Relaxed structures from a DFT study of these cases:
- MoCl5 adsorbed on a full inhibitor layer of trimethoxy(propyl)silane (bound by Si(nPr)(OMe)3 + H* → SiC5H13O2* + CH4O; 2.0 per nm²) on amorphous TiO2 with 4.1 OH per nm²
- the reaction MoCl5 → MoCl4* + Cl* at a full inhibitor layer of trimethoxy(propyl)silane (bound by Si(nPr)(OMe)3 + H* → SiC5H13O2* + CH4O; 2.0 per nm²) on amorphous TiO2 with 4.1 OH per nm²
- the reaction O-H* + MoCl5 → O-MoCl4* + HCl at a full inhibitor layer of trimethoxy(propyl)silane (bound by Si(nPr)(OMe)3 + H* → SiC5H13O2* + CH4O; 2.0 per nm²) on amorphous TiO2 with 4.1 OH per nm²
- the reaction O-[C5H13O2Si]* + MoCl5 → O-MoCl4* + [C5H13O2Si]Cl at a full inhibitor layer of trimethoxy(propyl)silane (bound by Si(nPr)(OMe)3 + H* → SiC5H13O2* + CH4O; 2.0 per nm²) on amorphous TiO2 with 4.1 OH per nm²
- MoCl5 adsorbed on a full inhibitor layer of trimethoxy(propyl)silane (bound by Si(nPr)(OMe)3 + H* → SiC5H13O2* + CH4O; 2.0 per nm²), less one molecule per cell, on amorphous TiO2 with 4.1 OH per nm²
- the reaction O-H* + MoCl5 → O-MoCl4* + HCl at a full inhibitor layer of trimethoxy(propyl)silane (bound by Si(nPr)(OMe)3 + H* → SiC5H13O2* + CH4O; 2.0 per nm²), less one molecule per cell, on amorphous TiO2 with 4.1 OH per nm²
- the reaction O-[C5H13O2Si]* + MoCl5 → O-MoCl4* + [C5H13O2Si]Cl* at a full inhibitor layer of trimethoxy(propyl)silane (bound by Si(nPr)(OMe)3 + H* → SiC5H13O2* + CH4O; 2.0 per nm²), less one molecule per cell, on amorphous TiO2 with 4.1 OH per nm²

They can include metastable forms and reference structures, such as a clean host or a free molecule. Learned potentials proposed many of the starting structures, and made any amorphous part.

A slab (C15Cl5H42MoO81Si3Ti36, net moment 1 μB), relaxed in r2SCAN+rVV10 with the first 47 atoms held:
183
Lattice="13 0 0 -6.5 11.2583 0 0 0 30" pbc="T T F"
O 7.145 3.862 6
O -3.152 5.491 6.403
O 4.19 3.112 6.476
O 3.922 0.177 6.751
Ti 8.773 4.061 6.781
O -2.293 8.465 6.923
O 9.6 2.466 7.042
Ti 5.65 3.967 7.07
Ti -2.344 6.75 7.475
Ti 3.905 1.723 7.724
O 5.365 5.664 7.66
Ti -2.189 10.043 7.885
O -0.652 6.258 7.987
Ti 9.406 1.253 8.396
O 8.118 4.448 8.43
O 4.618 8.38 8.356
O 4.009 11.092 8.418
O 5.609 2.754 8.466
O 7.615 0.843 8.588
O 2.293 1.978 8.579
O -0.467 9.516 8.633
O -3.709 9.711 8.83
Ti 5.281 6.845 9.042
O 4.681 0.531 9.054
O -3.212 6.684 9.059
O 7.301 7.459 9.077
O 1.489 4.777 9.332
O 6.505 10.214 9.357
Ti 4.756 9.804 9.48
Ti 6.247 1.338 9.596
Ti 8.244 5.801 9.605
Ti 0.101 5.889 9.558
Ti -5.105 9.102 9.731
O 9.809 2.031 9.945
O 3.756 6.204 9.909
Ti 1.299 1.832 10.098
Ti 0.307 9.35 10.187
O 2.165 9.78 10.227
O -0.526 1.768 10.281
O 6.402 5.481 10.282
O 0.693 7.411 10.531
Ti 2.87 4.807 10.566
O -1.097 5.112 10.661
O 4.293 3.589 10.766
O 5.373 8.192 10.752
O -0.17 11.157 10.923
O 1.778 0.325 10.963
O 6.776 2.575 11.069
O 8.906 5.013 11.141
Ti 10.994 1.415 11.206
O 1.812 3.091 11.317
O -1.37 8.961 11.293
O 4.393 10.715 11.272
O -4.398 8.748 11.417
Ti 5.794 4.273 11.458
Ti -2.453 4.933 11.824
Ti 2.68 10.093 11.931
O 1.957 5.536 12.094
O 8.808 0.674 12.164
O 10.691 3.053 12.163
Ti 1.487 7.297 12.326
Ti -2.854 8.567 12.296
O 4.7 5.632 12.406
Ti 5.082 7.542 12.376
O 3.117 8.137 12.396
O 0.938 9.324 12.398
O -2.506 6.747 12.497
Ti 7.459 1.774 12.634
Ti 2.178 0.086 12.725
Ti -0.733 10.349 12.686
O -2.679 10.548 12.778
O 6.82 7.052 12.913
O 11.977 1.202 13.083
Ti 1.867 3.395 13.183
O 6.298 3.885 13.311
O 6.295 0.682 13.475
O 5.447 9.01 13.524
O 2.13 1.647 13.579
O -5.542 10.333 13.572
O -2.206 4.792 13.812
Ti -1.412 3.002 13.858
O 0.271 3.747 13.9
O 0.449 6.88 13.896
O -3.762 8.182 14.027
Ti 7.318 8.396 13.977
Ti 5.444 10.858 14.034
O 8.343 2.541 14.084
O 3.252 4.032 14.142
H 0.362 5.929 14.087
O -1.031 9.122 14.072
Ti 4.768 4.962 14.24
Ti -3.106 6.386 14.343
O 3.607 10.679 14.26
O 8.365 5.611 14.745
O 4.463 6.654 14.843
H 7.202 0.318 14.969
Ti 7.424 4.062 14.996
O 1.602 8.979 15.143
H 3.928 1.911 15.172
O 10.809 2.403 15.319
Ti -0.039 8.388 15.424
H -3.648 10.957 15.482
O 7.894 0.349 15.655
H 5.139 0.745 15.726
O 5.854 4.5 15.702
O 6.869 8.007 15.67
O 6.041 11.134 15.696
Ti 9.102 1.866 15.774
Ti 2.839 10.111 15.898
C 4.228 1.275 16.004
H 1.645 1.871 16.31
Cl -2.096 6.889 16.29
Ti 5.208 7.561 16.276
C 3.124 0.292 16.364
O 8.227 3.23 16.481
O 4.164 9.028 16.461
H 4.452 1.93 16.849
O 0.73 6.955 16.814
O -0.49 9.49 16.808
O 9.857 0.517 16.935
C 1.894 1.009 16.94
Si 0.323 0.054 17.125
Cl -0.284 3.873 17.121
H -2.987 10.822 17.079
Cl 2.79 4.559 17.163
H 10.772 0.666 17.314
H 6.485 1.079 17.561
H -4.262 8.791 17.624
H 2.154 1.455 17.91
Mo 0.913 5.68 17.939
O 5.353 6.747 17.859
O 1.883 9.715 17.865
O 6.998 9.891 17.898
O 12.171 0.882 17.978
H 7.618 4.853 18.011
Si 0.257 10.016 18.157
H 8.391 6.392 18.275
C -4.779 9.357 18.404
C 6.456 0.551 18.515
H 5.346 3.638 18.653
C 7.8 5.615 18.777
H 3.443 8.719 18.766
H -4.12 10.151 18.765
H 5.434 0.682 18.896
C 2.81 9.576 18.97
H 3.415 10.48 19.04
H 8.48 0.972 19.16
Si 6.136 6.277 19.236
H 7.973 8.698 19.234
C 12.29 1.217 19.359
H 7.366 2.283 19.406
H -2.114 8.608 19.375
O -0.09 9.067 19.429
C 7.46 1.197 19.486
H -0.033 2.064 19.482
H 9.485 4.485 19.498
Cl -0.831 5.798 19.474
H 3.886 3.722 19.65
H 11.303 1.509 19.72
C 4.969 3.86 19.658
Cl 2.236 6.327 19.716
H 12.649 0.359 19.933
C 8.611 4.991 19.922
H 2.256 9.405 19.891
O 5.265 5.183 20.066
C -1.366 9.03 20.053
O 6.303 7.549 20.239
H 5.417 3.162 20.369
H 8.011 4.216 20.413
H -1.681 10.03 20.369
H -3.366 6.809 20.492
H 5.08 9.183 20.505
C 7.269 0.78 20.938
H -1.293 8.385 20.927
C 9.072 6.001 20.965
H 4.365 7.628 21.011
C 5.287 8.213 20.968
H 0.883 10.96 21.071
H 6.268 1.045 21.289
H 8.225 6.448 21.487
H 7.989 1.278 21.589
H 9.727 5.534 21.703
H 5.64 8.384 21.988

A slab (C15H42O81Si3Ti36), relaxed in r2SCAN+rVV10 with the first 47 atoms held:
177
Lattice="13 0 0 -6.5 11.2583 0 0 0 30" pbc="T T F"
O 7.145 3.862 6
O -3.152 5.491 6.403
O 4.19 3.112 6.476
O 3.922 0.177 6.751
Ti 8.773 4.061 6.781
O -2.293 8.465 6.923
O 9.6 2.466 7.042
Ti 5.65 3.967 7.07
Ti -2.344 6.75 7.475
Ti 3.905 1.723 7.724
O 5.365 5.664 7.66
Ti -2.189 10.043 7.885
O -0.652 6.258 7.987
Ti 9.406 1.253 8.396
O 8.118 4.448 8.43
O 4.618 8.38 8.356
O 4.009 11.092 8.418
O 5.609 2.754 8.466
O 7.615 0.843 8.588
O 2.293 1.978 8.579
O -0.467 9.516 8.633
O -3.709 9.711 8.83
Ti 5.281 6.845 9.042
O 4.681 0.531 9.054
O -3.212 6.684 9.059
O 7.301 7.459 9.077
O 1.489 4.777 9.332
O 6.505 10.214 9.357
Ti 4.756 9.804 9.48
Ti 6.247 1.338 9.596
Ti 8.244 5.801 9.605
Ti 0.101 5.889 9.558
Ti -5.105 9.102 9.731
O 9.809 2.031 9.945
O 3.756 6.204 9.909
Ti 1.299 1.832 10.098
Ti 0.307 9.35 10.187
O 2.165 9.78 10.227
O -0.526 1.768 10.281
O 6.402 5.481 10.282
O 0.693 7.411 10.531
Ti 2.87 4.807 10.566
O -1.097 5.112 10.661
O 4.293 3.589 10.766
O 5.373 8.192 10.752
O -0.17 11.157 10.923
O 1.778 0.325 10.963
O 6.774 2.567 11.059
Ti 10.99 1.418 11.201
O 8.887 5.046 11.158
O 1.814 3.087 11.327
O -1.388 8.989 11.265
O 4.392 10.701 11.325
Ti 5.811 4.257 11.445
O -4.364 8.7 11.398
Ti -2.466 4.951 11.827
Ti 2.63 10.136 11.972
O 8.739 0.717 12.143
O 10.683 3.065 12.117
O 1.964 5.508 12.104
Ti 1.495 7.288 12.293
Ti 5.06 7.476 12.35
Ti -2.835 8.557 12.316
O 4.707 5.565 12.422
O 3.101 8.108 12.354
O 0.908 9.348 12.416
O -2.428 6.755 12.536
Ti -0.785 10.439 12.597
Ti 2.087 0.064 12.74
Ti 7.427 1.849 12.682
O -2.726 10.597 12.743
O 6.825 7.02 12.903
O 11.843 1.198 13.077
Ti 1.826 3.409 13.188
O -5.805 10.269 13.238
O 6.384 3.841 13.295
O 6.233 0.74 13.471
O 1.971 1.642 13.563
O 5.321 8.848 13.597
O -2.293 4.733 13.783
O 0.426 6.813 13.818
Ti 5.279 10.75 13.844
Ti -1.484 2.996 13.856
O 0.21 3.751 13.908
H 0.157 5.88 13.887
Ti 7.315 8.4 13.912
O -3.786 8.174 14.031
O -1.156 9.143 13.96
O 8.404 2.539 14.131
O 3.424 10.515 14.075
O 3.249 3.932 14.196
Ti 4.791 4.845 14.24
Ti -2.98 6.418 14.425
O 4.408 6.513 14.846
H 7.086 0.311 15.042
O 8.49 5.584 15.037
Ti 7.52 4.069 15.079
Ti -0.354 8.183 15.212
O 1.46 8.711 15.199
O 10.809 2.425 15.384
H -2.466 10.402 15.402
O -1.667 6.844 15.536
O -4.474 10.77 15.518
O 5.909 11.106 15.512
O 6.848 8.068 15.618
O 7.836 0.272 15.66
O 5.877 4.42 15.695
Ti 9.102 1.79 15.78
Ti 2.629 9.919 15.76
H 0.471 2.435 15.972
Ti 5.175 7.583 16.125
C -3.241 10.41 16.161
H 2.942 2.268 16.314
Si 0.772 0.08 16.41
O 4.066 8.975 16.366
O 8.223 3.109 16.549
H 1.73 4.475 16.54
H 10.904 0.303 16.641
H -3.327 9.417 16.605
O 9.943 0.339 16.785
C 0.879 1.885 16.824
O -0.616 9.092 16.8
H -2.978 11.131 16.938
C 2.262 2.467 17.149
H 8.385 6.912 17.235
C 2.191 3.971 17.394
H 3.182 4.408 17.541
H -2.827 5.154 17.532
H 0.182 2.093 17.648
O 5.432 6.771 17.715
O -5.769 10.406 17.749
O 1.77 9.598 17.783
H 2.692 1.971 18.028
H 5.577 0.459 18.121
H 5.402 3.595 18.084
H -0.313 6.621 18.18
Si 0.121 9.523 18.165
H 1.585 4.192 18.277
C 8.273 7.093 18.31
H 8.207 8.185 18.402
C 9.937 5.167 18.6
H 1.358 6.91 18.738
H 3.558 9.108 18.685
H 5.464 11.068 18.653
H 9.137 4.446 18.768
Si 6.608 6.44 18.808
H -2.646 7.256 18.839
C 2.671 9.694 18.912
C 6.448 10.659 18.906
C -0.429 11.133 18.906
O 6.743 4.833 19.045
C -3.475 6.568 19.038
C 0.299 7.006 19.002
C 5.663 3.916 19.095
H -2.173 4.835 19.141
H 2.945 10.737 19.065
H 6.978 0.44 19.153
H -3.271 11.077 19.166
O -0.035 8.359 19.3
H -2.626 9.453 19.388
H 6.299 9.713 19.43
H 0.461 0.103 19.571
H 4.779 4.353 19.573
H 5.981 3.047 19.674
H 2.183 9.294 19.802
C -2.705 10.441 19.849
H 0.101 6.407 19.891
H -3.621 6.585 20.123
C -1.33 11.026 20.146
O 6.034 7.175 20.167
H 5.05 0.763 20.587
H -3.292 10.331 20.764
H -0.832 10.411 20.9
C 6.757 7.155 21.386
H 7.604 7.85 21.352
H 7.137 6.154 21.615
H 6.086 7.464 22.188

A slab (C15Cl5H42MoO81Si3Ti36, net moment 1 μB), relaxed in r2SCAN+rVV10 with the first 47 atoms held:
183
Lattice="13 0 0 -6.5 11.2583 0 0 0 30" pbc="T T F"
O 7.145 3.862 6
O -3.152 5.491 6.403
O 4.19 3.112 6.476
O 3.922 0.177 6.751
Ti 8.773 4.061 6.781
O -2.293 8.465 6.923
O 9.6 2.466 7.042
Ti 5.65 3.967 7.07
Ti -2.344 6.75 7.475
Ti 3.905 1.723 7.724
O 5.365 5.664 7.66
Ti -2.189 10.043 7.885
O -0.652 6.258 7.987
Ti 9.406 1.253 8.396
O 8.118 4.448 8.43
O 4.618 8.38 8.356
O 4.009 11.092 8.418
O 5.609 2.754 8.466
O 7.615 0.843 8.588
O 2.293 1.978 8.579
O -0.467 9.516 8.633
O -3.709 9.711 8.83
Ti 5.281 6.845 9.042
O 4.681 0.531 9.054
O -3.212 6.684 9.059
O 7.301 7.459 9.077
O 1.489 4.777 9.332
O 6.505 10.214 9.357
Ti 4.756 9.804 9.48
Ti 6.247 1.338 9.596
Ti 8.244 5.801 9.605
Ti 0.101 5.889 9.558
Ti -5.105 9.102 9.731
O 9.809 2.031 9.945
O 3.756 6.204 9.909
Ti 1.299 1.832 10.098
Ti 0.307 9.35 10.187
O 2.165 9.78 10.227
O -0.526 1.768 10.281
O 6.402 5.481 10.282
O 0.693 7.411 10.531
Ti 2.87 4.807 10.566
O -1.097 5.112 10.661
O 4.293 3.589 10.766
O 5.373 8.192 10.752
O -0.17 11.157 10.923
O 1.778 0.325 10.963
O 6.771 2.576 11.103
Ti 10.992 1.414 11.198
O 8.893 5.046 11.16
O 1.807 3.082 11.34
O -1.385 8.979 11.287
O 4.38 10.72 11.27
O -4.385 8.721 11.413
Ti 5.794 4.274 11.454
Ti -2.459 4.951 11.83
Ti 2.678 10.091 11.956
O 10.687 3.055 12.131
O 1.955 5.526 12.086
O 8.785 0.688 12.172
O 4.678 5.589 12.344
Ti 1.512 7.299 12.29
Ti -2.855 8.569 12.318
Ti 5.102 7.518 12.389
O 3.121 8.143 12.35
O 0.921 9.346 12.409
O -2.431 6.763 12.535
Ti -0.761 10.412 12.625
Ti 2.146 0.107 12.742
Ti 7.463 1.786 12.661
O -2.708 10.574 12.756
O 6.849 7.043 12.93
O 11.898 1.189 13.097
Ti 1.841 3.399 13.205
O 6.263 3.956 13.403
O 6.237 0.727 13.468
O 5.456 9.011 13.464
O -5.624 10.357 13.503
O 2.126 1.664 13.618
O -2.239 4.746 13.775
O 0.47 6.842 13.827
Ti -1.475 2.991 13.855
O 0.225 3.717 13.915
H 0.206 5.909 13.918
Ti 7.328 8.405 13.989
O -1.11 9.194 14.039
Ti 5.37 10.818 13.989
O 8.318 2.604 14.099
O -3.767 8.169 14.059
O 3.511 10.541 14.129
O 3.227 4.068 14.174
Ti 4.749 4.981 14.183
Ti -2.929 6.425 14.421
O 4.498 6.787 14.485
H 7.057 0.281 15.013
O 8.529 5.543 15
Ti 7.443 4.149 15.077
O 1.516 8.758 15.168
O 10.709 2.43 15.337
Ti -0.291 8.201 15.256
O -1.598 6.845 15.499
O 7.828 0.26 15.609
O 6.728 7.948 15.622
O 5.88 11.131 15.704
Ti 9.013 1.815 15.753
O 5.828 4.797 15.799
H -2.748 9.882 15.811
Ti 2.677 9.942 15.76
Ti 5.049 7.44 16.116
O -4.652 10.557 16.051
O 4.128 8.921 16.327
H -0.287 2.607 16.433
H 1.465 2.654 16.373
O 8.09 3.133 16.502
C -3.373 10.276 16.609
H 10.85 0.422 16.694
O 9.883 0.4 16.797
Cl 3.026 5.966 16.878
O -0.515 9.041 16.874
Si -5.978 10.982 16.892
H -2.916 11.189 17.001
C 0.61 2.605 17.053
H -3.776 6.913 17.105
Cl 4.114 2.864 17.248
H -2.109 5.109 17.331
H 0.492 4.747 17.363
H -3.44 9.531 17.406
O 5.618 6.502 17.797
O 1.887 9.565 17.767
H 5.724 0.563 17.86
C 0.645 1.303 17.854
O 6.583 9.784 17.919
C 0.587 3.832 17.951
Mo 4.983 4.876 18.015
H 9.396 4.588 18.122
C -3.325 6.737 18.088
C -2.79 5.314 18.159
H -2.501 7.452 18.174
Si 0.237 9.629 18.181
H 1.551 1.265 18.476
H 1.502 3.909 18.543
H -0.275 6.818 18.505
H 3.785 9.411 18.534
H -0.186 1.312 18.572
H -0.259 3.788 18.642
C 6.32 0.112 18.662
H 7.264 0.67 18.651
H 8.204 8.053 18.95
C 2.799 9.706 18.88
H 7.756 6.37 19.009
Cl 6.745 3.893 19.075
H -2.242 5.145 19.089
C 8.604 7.049 19.136
H 2.823 10.744 19.214
H 3.582 0.381 19.289
H 1.298 6.986 19.318
C 6.405 9.899 19.325
C 0.234 7.234 19.379
O 0.043 8.647 19.461
H 5.63 10.628 19.574
H 6.101 8.921 19.701
H 2.477 9.055 19.693
H -2.384 10.015 19.769
H -5.666 10.187 19.826
C 5.616 0.313 20.012
Cl 3.859 5.034 19.986
C -2.324 11.078 20.015
H 5.634 1.379 20.257
H -0.195 6.786 20.274
H -0.32 11.06 20.799
Si -3.913 7.041 20.914
H -2.784 11.212 20.997
H 6.168 6.874 21.148
O -2.545 7.888 21.057
Cl 9.391 5.127 21.662
O 7.942 7.725 21.854
H -0.935 8.726 21.968
C 6.671 7.128 22.087
C -1.849 8.204 22.253
H 6.059 7.846 22.632
H 6.772 6.217 22.681
H -1.59 7.295 22.804
H -2.454 8.85 22.893

A slab (C10Cl4H29MoO79Si2Ti36, net moment 1 μB), relaxed in r2SCAN+rVV10 with the first 47 atoms held:
161
Lattice="13 0 0 -6.5 11.2583 0 0 0 30" pbc="T T F"
O 7.145 3.862 6
O -3.152 5.491 6.403
O 4.19 3.112 6.476
O 3.922 0.177 6.751
Ti 8.773 4.061 6.781
O -2.293 8.465 6.923
O 9.6 2.466 7.042
Ti 5.65 3.967 7.07
Ti -2.344 6.75 7.475
Ti 3.905 1.723 7.724
O 5.365 5.664 7.66
Ti -2.189 10.043 7.885
O -0.652 6.258 7.987
Ti 9.406 1.253 8.396
O 8.118 4.448 8.43
O 4.618 8.38 8.356
O 4.009 11.092 8.418
O 5.609 2.754 8.466
O 7.615 0.843 8.588
O 2.293 1.978 8.579
O -0.467 9.516 8.633
O -3.709 9.711 8.83
Ti 5.281 6.845 9.042
O 4.681 0.531 9.054
O -3.212 6.684 9.059
O 7.301 7.459 9.077
O 1.489 4.777 9.332
O 6.505 10.214 9.357
Ti 4.756 9.804 9.48
Ti 6.247 1.338 9.596
Ti 8.244 5.801 9.605
Ti 0.101 5.889 9.558
Ti -5.105 9.102 9.731
O 9.809 2.031 9.945
O 3.756 6.204 9.909
Ti 1.299 1.832 10.098
Ti 0.307 9.35 10.187
O 2.165 9.78 10.227
O -0.526 1.768 10.281
O 6.402 5.481 10.282
O 0.693 7.411 10.531
Ti 2.87 4.807 10.566
O -1.097 5.112 10.661
O 4.293 3.589 10.766
O 5.373 8.192 10.752
O -0.17 11.157 10.923
O 1.778 0.325 10.963
O 6.77 2.576 11.105
Ti 10.992 1.416 11.199
O 8.893 5.047 11.16
O 1.813 3.079 11.342
O -1.387 8.983 11.28
O 4.38 10.722 11.271
O -4.385 8.727 11.415
Ti 5.794 4.274 11.456
Ti -2.459 4.954 11.832
Ti 2.677 10.091 11.958
O 10.687 3.056 12.133
O 1.957 5.525 12.088
O 8.78 0.691 12.166
O 4.674 5.581 12.349
Ti 1.505 7.297 12.294
O 3.115 8.139 12.349
Ti -2.852 8.57 12.321
Ti 5.099 7.509 12.384
O 0.917 9.346 12.408
O -2.429 6.764 12.532
Ti -0.762 10.414 12.618
Ti 2.144 0.11 12.739
Ti 7.465 1.79 12.664
O -2.708 10.585 12.752
O 6.844 7.037 12.927
O 11.899 1.19 13.099
Ti 1.851 3.399 13.207
O 6.269 3.957 13.409
O 5.455 9.011 13.446
O 6.237 0.727 13.468
O -5.617 10.361 13.516
O 2.125 1.662 13.628
O -2.242 4.748 13.778
O 0.449 6.831 13.825
Ti -1.471 2.995 13.854
O 0.228 3.732 13.893
H 0.196 5.894 13.907
Ti 7.33 8.404 13.981
O -1.134 9.173 14.017
Ti 5.356 10.807 13.976
O 8.331 2.611 14.095
O -3.768 8.17 14.054
O 3.495 10.538 14.107
O 3.235 4.062 14.191
Ti 4.756 4.979 14.194
Ti -2.932 6.427 14.426
O 4.481 6.781 14.484
H 7.055 0.302 15
O 8.533 5.562 15.02
Ti 7.456 4.159 15.082
O 1.49 8.762 15.15
Ti -0.315 8.195 15.246
O 10.733 2.428 15.345
O -1.631 6.847 15.538
O 7.824 0.275 15.599
O 6.715 7.951 15.603
H -2.684 10.511 15.573
Ti 9.028 1.821 15.746
Ti 2.651 9.946 15.742
O 5.857 11.073 15.7
O 5.852 4.814 15.804
H 0.09 2.335 16.01
Ti 5.032 7.453 16.109
O -4.651 10.403 16.113
O 4.097 8.922 16.296
H 1.767 2.538 16.444
O 8.115 3.143 16.5
C -3.295 10.628 16.469
H 10.838 0.405 16.715
O 9.87 0.394 16.788
H 3.346 0.378 16.868
C 0.758 2.476 16.86
H 0.451 4.624 16.865
Cl 3.091 5.945 16.946
O -0.525 9.056 16.851
Si -6 10.896 16.878
H -2.965 9.894 17.207
Cl 4.274 2.897 17.393
C 0.396 3.78 17.556
H 5.682 0.528 17.837
C 0.639 1.253 17.775
O 5.682 6.58 17.787
O 1.881 9.559 17.752
O 6.441 9.742 17.9
H -0.623 3.733 17.951
Mo 5.122 4.943 18.076
H 7.952 8.337 18.146
Si 0.234 9.627 18.161
H -0.282 1.331 18.37
H 1.076 3.986 18.388
H 1.452 1.232 18.51
H 3.805 9.571 18.501
C 6.304 0.107 18.635
H 7.235 0.687 18.594
H -0.527 6.811 18.579
C 7.361 9.042 18.738
C 2.792 9.696 18.872
H 1.192 6.952 19.022
Cl 6.972 4.082 19.086
H 3.575 0.275 19.293
C 0.171 7.218 19.316
H -4.966 9.731 19.26
H 2.687 10.686 19.318
O 0.017 8.635 19.43
H 6.788 8.486 19.478
H 2.563 8.927 19.609
H -2.318 9.956 19.822
C 5.619 0.317 19.993
C -2.3 11.028 20.034
Cl 4.038 5.097 20.062
H 5.598 1.39 20.208
H -0.043 6.78 20.289
H -0.286 11.108 20.783
H -2.756 11.182 21.014

A molecule (C5ClH13O2Si), relaxed in r2SCAN+rVV10:
22
C5ClH13O2Si
Si 0.933 -0.218 0.282
C -2.013 0.159 -1.353
C -0.672 0.079 -2.071
C 0.344 -0.827 -1.361
H -2.719 0.782 -1.904
H -2.459 -0.834 -1.25
H -1.906 0.579 -0.351
H -0.828 -0.295 -3.088
H -0.25 1.082 -2.175
H -0.071 -1.834 -1.23
H 1.238 -0.956 -1.981
C -0.786 -1.381 2.016
O -0.171 -0.219 1.481
H -0.037 -2.1 2.358
H -1.43 -1.86 1.273
H -1.398 -1.075 2.863
C 1.967 2.1 1.169
O 1.448 1.306 0.108
H 1.231 2.21 1.968
H 2.877 1.652 1.577
H 2.206 3.082 0.763
Cl 2.495 -1.431 0.907

A slab (C10Cl5H30MoO79Si2Ti36, net moment 1 μB), relaxed in r2SCAN+rVV10 with the first 47 atoms held:
163
Lattice="13 0 0 -6.5 11.2583 0 0 0 27.5" pbc="T T F"
O 7.145 3.862 6
O -3.152 5.491 6.403
O 4.19 3.112 6.476
O 3.922 0.177 6.751
Ti 8.773 4.061 6.781
O -2.293 8.465 6.923
O 9.6 2.466 7.042
Ti 5.65 3.967 7.069
Ti -2.344 6.75 7.476
Ti 3.905 1.723 7.724
O 5.365 5.664 7.66
Ti -2.189 10.043 7.885
O -0.652 6.258 7.987
Ti 9.406 1.253 8.396
O 8.118 4.448 8.43
O 4.618 8.38 8.356
O 4.009 11.092 8.418
O 5.609 2.754 8.466
O 7.615 0.843 8.588
O 2.293 1.978 8.579
O -0.467 9.516 8.633
O -3.709 9.711 8.83
Ti 5.281 6.845 9.042
O 4.681 0.531 9.054
O -3.212 6.684 9.059
O 7.301 7.459 9.077
O 1.489 4.777 9.332
O 6.505 10.214 9.357
Ti 4.756 9.804 9.48
Ti 6.247 1.338 9.596
Ti 8.244 5.801 9.605
Ti 0.101 5.889 9.558
Ti -5.105 9.102 9.731
O 9.809 2.031 9.945
O 3.756 6.204 9.909
Ti 1.299 1.832 10.098
Ti 0.307 9.35 10.187
O 2.165 9.78 10.227
O -0.526 1.768 10.281
O 6.402 5.481 10.282
O 0.693 7.411 10.531
Ti 2.87 4.807 10.566
O -1.097 5.112 10.661
O 4.293 3.589 10.766
O 5.373 8.192 10.752
O -0.17 11.157 10.923
O 1.778 0.325 10.963
O 6.776 2.575 11.063
O 8.903 5.027 11.149
Ti 10.992 1.414 11.198
O 1.808 3.085 11.34
O -1.387 8.978 11.261
O 4.373 10.716 11.274
O -4.387 8.755 11.429
Ti 5.802 4.271 11.46
Ti -2.453 4.935 11.832
Ti 2.656 10.134 11.962
O 10.708 3.041 12.144
O 1.974 5.522 12.104
O 8.754 0.708 12.167
Ti 1.512 7.298 12.293
Ti -2.83 8.566 12.323
O 4.7 5.601 12.422
Ti 5.083 7.518 12.361
O 3.123 8.135 12.387
O 0.917 9.352 12.417
O -2.454 6.752 12.518
Ti -0.759 10.44 12.599
Ti 2.148 0.078 12.727
Ti 7.446 1.862 12.678
O -2.69 10.607 12.723
O 6.815 7.004 12.94
O 11.918 1.158 13.094
Ti 1.901 3.397 13.213
O 6.365 3.869 13.305
O 6.241 0.753 13.456
O 5.462 8.992 13.461
O 2.189 1.648 13.574
O -5.544 10.331 13.633
O -2.183 4.743 13.78
O 0.445 6.848 13.816
Ti -1.43 2.98 13.868
H 0.18 5.917 13.903
O -1.187 9.137 13.944
O 0.286 3.662 13.954
Ti 7.328 8.365 13.976
Ti 5.346 10.801 14
O 8.412 2.577 14.109
O -3.769 8.164 14.056
O 3.5 10.541 14.146
O 3.263 4.032 14.245
Ti 4.813 4.934 14.251
Ti -2.934 6.413 14.419
H 7.119 0.339 14.907
O 4.468 6.632 14.865
O 8.536 5.578 14.982
Ti 7.531 4.095 15.075
Ti -0.375 8.223 15.22
O 1.443 8.772 15.207
O 10.838 2.403 15.379
O 7.858 0.297 15.541
O -1.631 6.847 15.542
O 6.767 8.002 15.646
O 5.905 4.519 15.697
O 5.924 11.145 15.673
Ti 9.118 1.804 15.776
Ti 2.601 9.969 15.785
H 2.288 1.162 16.008
H 1.036 2.359 16.068
H -3.914 9.858 16.1
Ti 5.12 7.556 16.311
O 4.062 8.954 16.343
O 8.244 3.132 16.531
C 1.528 1.588 16.672
O -0.687 9.146 16.778
O 9.773 0.374 16.887
Si 0.306 0.245 16.985
C -4.053 9.765 17.179
H 10.652 0.404 17.324
H 5.22 0.858 17.418
H -3.921 8.722 17.464
H 3.142 2.686 17.585
O -5.388 10.161 17.567
H 6.925 1.044 17.721
H -3.327 10.388 17.701
H 1.147 4.125 17.787
O 1.692 9.608 17.782
C 2.191 2.242 17.895
H 6.764 9.046 17.936
H -0.382 6.485 18.002
O 12.165 0.516 18.128
Cl 4.422 6.09 18.075
O 6.07 8.29 18.143
C 5.96 0.95 18.223
Si 0.052 9.431 18.187
Cl 7.948 5.939 18.3
H 5.71 3.1 18.394
C 1.323 3.329 18.515
H 1.324 6.787 18.454
H 2.45 1.488 18.649
H 3.565 9.423 18.63
H 0.346 2.948 18.822
C 0.284 6.838 18.796
C 2.572 9.749 18.927
C 5.709 2.213 19.032
C -0.549 10.932 19.074
O -0.062 8.161 19.195
H 2.599 10.792 19.244
H 1.807 3.774 19.386
C 12.347 0.399 19.546
H -1.551 10.732 19.472
H 4.752 2.172 19.56
Mo 6.366 7.097 19.569
H 0.17 6.185 19.66
H 2.217 9.112 19.737
H 0.369 0.652 19.833
H 6.492 2.349 19.781
H 5.626 10.639 19.868
H 11.66 1.092 20.029
H 0.085 11.07 19.959
Cl 8.029 8.255 20.57
Cl 6.011 5.208 20.781
Cl 4.808 8.175 20.946
